Relaxed structures: Pnma Ni2Si(101) on Pnma SrHfO3(001)

3 cells of Ni2Si(101) on 2 of SrHfO3(001), with [10-1] along [010]; the film is strained by +4.2% and −4.7% in the plane and +1.0% along its normal. The learned potential PET-MAD placed the film on the substrate, for up to three pairs of terminations. DFT then relaxed up to 6 Å on each side of the interface, with the rest of the substrate held and the rest of the film rigid, and the same atoms of each slab alone.

The interface (Hf28Ni72O84Si36Sr28), relaxed in r2SCAN+rVV10:
248
Lattice="0 8.1463 0 -11.558 0 0 0 0 44.8" pbc="T T F"
O -7.724 0.053 6.645
O -1.945 0.053 6.645
O -9.693 3.99 6.756
O -3.914 3.99 6.756
O -11.478 6.12 7.344
O -5.699 6.12 7.344
Sr -8.748 6.144 7.573
Sr -2.97 6.144 7.573
Sr -8.648 2.06 7.674
Sr -2.869 2.06 7.674
Hf -6.087 8.093 7.678
Hf -0.308 8.093 7.678
O -5.868 2.034 7.837
O -0.089 2.034 7.837
Hf -11.341 4.112 7.76
Hf -5.562 4.112 7.76
O -7.473 4.314 8.863
O -1.694 4.314 8.863
O -10.089 7.964 9.066
O -4.31 7.964 9.066
O -7.152 7.778 9.26
O -1.373 7.778 9.26
O -10.43 4.251 9.486
O -4.651 4.251 9.486
O -8.712 2.035 10.207
O -2.933 2.035 10.207
Hf -8.692 0.001 10.579
Hf -2.913 0.001 10.579
Sr -11.453 2.029 10.574
Sr -5.674 2.029 10.574
Hf -8.628 4.072 10.567
Hf -2.849 4.072 10.567
Sr -5.838 6.144 10.589
Sr -0.059 6.144 10.589
O -8.684 6.103 10.97
O -2.905 6.103 10.97
O -7.042 0.291 11.848
O -1.263 0.291 11.848
O -7.042 3.782 11.848
O -1.263 3.782 11.848
O -9.931 0.291 12.212
O -4.152 0.291 12.212
O -9.931 3.782 12.212
O -4.152 3.782 12.212
O -11.479 6.11 13.078
O -5.7 6.11 13.078
Sr -8.527 2.037 13.441
Sr -2.748 2.037 13.441
Hf -5.779 0 13.47
Hf 0 0 13.47
Hf -5.779 4.073 13.47
Hf 0 4.073 13.47
Sr -8.81 6.11 13.5
Sr -3.031 6.11 13.5
O -5.858 2.037 13.863
O -0.079 2.037 13.863
O -7.406 4.364 14.729
O -1.627 4.364 14.729
O -7.406 7.855 14.729
O -1.627 7.855 14.729
O -10.295 4.364 15.093
O -4.516 4.364 15.093
O -10.295 7.855 15.093
O -4.516 7.855 15.093
O -8.748 2.037 15.958
O -2.969 2.037 15.958
Sr -5.92 6.11 16.321
Sr -0.141 6.11 16.321
Hf -8.668 0 16.351
Hf -2.889 0 16.351
Sr -11.417 2.037 16.381
Sr -5.638 2.037 16.381
Hf -8.668 4.073 16.351
Hf -2.889 4.073 16.351
O -8.589 6.11 16.744
O -2.81 6.11 16.744
O -7.042 0.291 17.61
O -1.263 0.291 17.61
O -7.042 3.782 17.61
O -1.263 3.782 17.61
O -9.931 0.291 17.973
O -4.152 0.291 17.973
O -9.931 3.782 17.973
O -4.152 3.782 17.973
O -11.479 6.11 18.839
O -5.7 6.11 18.839
Hf -5.779 0 19.232
Hf 0 0 19.232
Sr -8.527 2.037 19.202
Sr -2.748 2.037 19.202
Hf -5.779 4.073 19.232
Hf 0 4.073 19.232
Sr -8.81 6.11 19.262
Sr -3.031 6.11 19.262
O -5.858 2.037 19.625
O -0.079 2.037 19.625
O -7.406 4.364 20.49
O -1.627 4.364 20.49
O -7.406 7.855 20.49
O -1.627 7.855 20.49
O -10.282 7.815 20.764
O -4.453 7.81 20.795
O -10.32 4.324 20.858
O -4.517 4.341 20.892
O -8.703 2.041 21.716
O -2.922 2.029 21.825
Sr -11.498 2.05 22.146
Hf -8.688 4.065 22.082
Hf -2.883 4.092 22.142
Sr -5.931 6.102 22.09
Sr -0.062 6.104 22.131
Hf -8.73 8.144 22.056
Hf -2.893 8.114 22.12
Sr -5.718 2.067 22.191
O -8.685 6.111 22.361
O -2.707 6.11 22.511
O -7.019 3.947 23.31
O -10.227 0.318 23.439
O -1.206 3.785 23.367
O -7.303 0.182 23.505
O -4.413 0.164 23.497
O -1.451 0.248 23.741
O -9.933 3.885 23.754
O -4.105 3.956 23.836
O -5.904 6.115 24.633
O -11.447 6.125 24.689
Sr -8.647 5.924 24.803
Hf -5.836 0.015 24.913
Sr -2.94 1.94 24.942
O -5.834 2.042 24.908
Sr -8.646 2.077 24.953
Hf -5.848 4.077 25.036
Hf -0.086 4.096 25.03
Sr -2.959 6.093 25.041
Hf -11.35 0.029 25.072
O -11.314 2.075 25.419
O -9.309 7.992 25.857
O -7.657 4.074 25.993
O -1.872 4.103 26.018
O -4.201 8.013 26.118
Ni -10.748 2.976 27.392
Ni -6.857 3.18 27.511
Ni -2.923 3.231 27.496
Si -8.82 7.684 27.461
Si -4.859 7.563 27.633
Si -1.063 7.56 27.644
Ni -8.783 4.652 27.657
Ni -1.036 4.687 27.746
Ni -4.908 4.719 27.809
Ni -6.855 6.492 27.818
Ni -10.686 6.395 27.922
Ni -6.875 0.712 28.031
Ni -2.961 6.413 28.128
Ni -2.878 0.735 28.195
Ni -10.72 0.634 28.269
Si -4.88 2.395 28.272
Si -8.802 2.285 28.358
Si -1.065 2.265 28.448
Si -10.655 4.527 29.091
Si -6.835 4.694 29.204
Si -3.026 4.586 29.309
Ni -8.735 6.284 29.511
Ni -4.955 6.3 29.626
Ni -1.036 6.251 29.646
Ni -4.92 0.655 29.758
Ni -6.82 2.402 29.827
Ni -8.762 0.629 29.888
Ni -10.665 2.382 29.912
Ni -3.043 2.397 29.892
Ni -1.045 0.616 29.992
Si -6.851 7.545 30.031
Si -10.677 7.476 30.133
Si -2.986 7.556 30.134
Ni -1.047 3.945 30.333
Ni -8.741 3.985 30.342
Ni -4.954 4.003 30.46
Ni -10.68 5.535 31.252
Ni -6.851 5.64 31.325
Ni -3.005 5.632 31.348
Si -8.772 2.1 31.627
Si -4.93 2.05 31.61
Si -1.059 2.116 31.678
Ni -6.868 0.817 31.807
Ni -10.693 0.823 31.854
Ni -2.979 0.847 31.863
Ni -8.796 7.186 31.87
Ni -1.051 7.171 31.933
Ni -4.919 7.256 31.862
Ni -10.69 3.282 32.198
Ni -6.848 3.284 32.177
Ni -3.002 3.3 32.186
Si -1.054 4.949 32.44
Si -8.775 4.962 32.456
Si -4.932 5.024 32.507
Si -10.702 7.294 33.32
Si -6.849 7.294 33.32
Si -2.996 7.294 33.32
Ni -8.777 0.802 33.615
Ni -4.924 0.802 33.615
Ni -1.071 0.802 33.615
Ni -10.702 5.016 33.897
Ni -6.85 5.016 33.897
Ni -2.997 5.016 33.897
Ni -8.775 3.285 33.956
Ni -4.923 3.285 33.956
Ni -1.07 3.285 33.956
Si -10.702 2.041 34.135
Si -6.849 2.041 34.135
Si -2.997 2.041 34.135
Ni -8.776 6.609 34.436
Ni -4.923 6.609 34.436
Ni -1.07 6.609 34.436
Ni -10.702 0.17 35.361
Ni -6.85 0.17 35.361
Ni -2.997 0.17 35.361
Si -8.775 4.723 35.771
Si -4.923 4.723 35.771
Si -1.07 4.723 35.771
Ni -8.776 1.773 35.904
Ni -4.924 1.773 35.904
Ni -1.071 1.773 35.904
Ni -10.703 3.466 35.924
Ni -6.85 3.466 35.924
Ni -2.997 3.466 35.924
Ni -10.703 5.999 36.102
Ni -6.85 5.999 36.102
Ni -2.997 5.999 36.102
Si -8.775 7.647 36.512
Si -4.923 7.647 36.512
Si -1.07 7.647 36.512
Si -10.701 1.914 37.628
Si -6.848 1.914 37.628
Si -2.995 1.914 37.628
Ni -8.776 3.429 37.736
Ni -4.923 3.429 37.736
Ni -1.071 3.429 37.736
Ni -8.776 5.897 37.898
Ni -4.923 5.897 37.898
Ni -1.071 5.897 37.898
Ni -10.7 7.636 37.879
Ni -6.848 7.636 37.879
Ni -2.995 7.636 37.879
Si -10.702 4.723 38.081
Si -6.849 4.723 38.081
Si -2.997 4.723 38.081
Ni -8.774 0.932 38.248
Ni -4.922 0.932 38.248
Ni -1.069 0.932 38.248
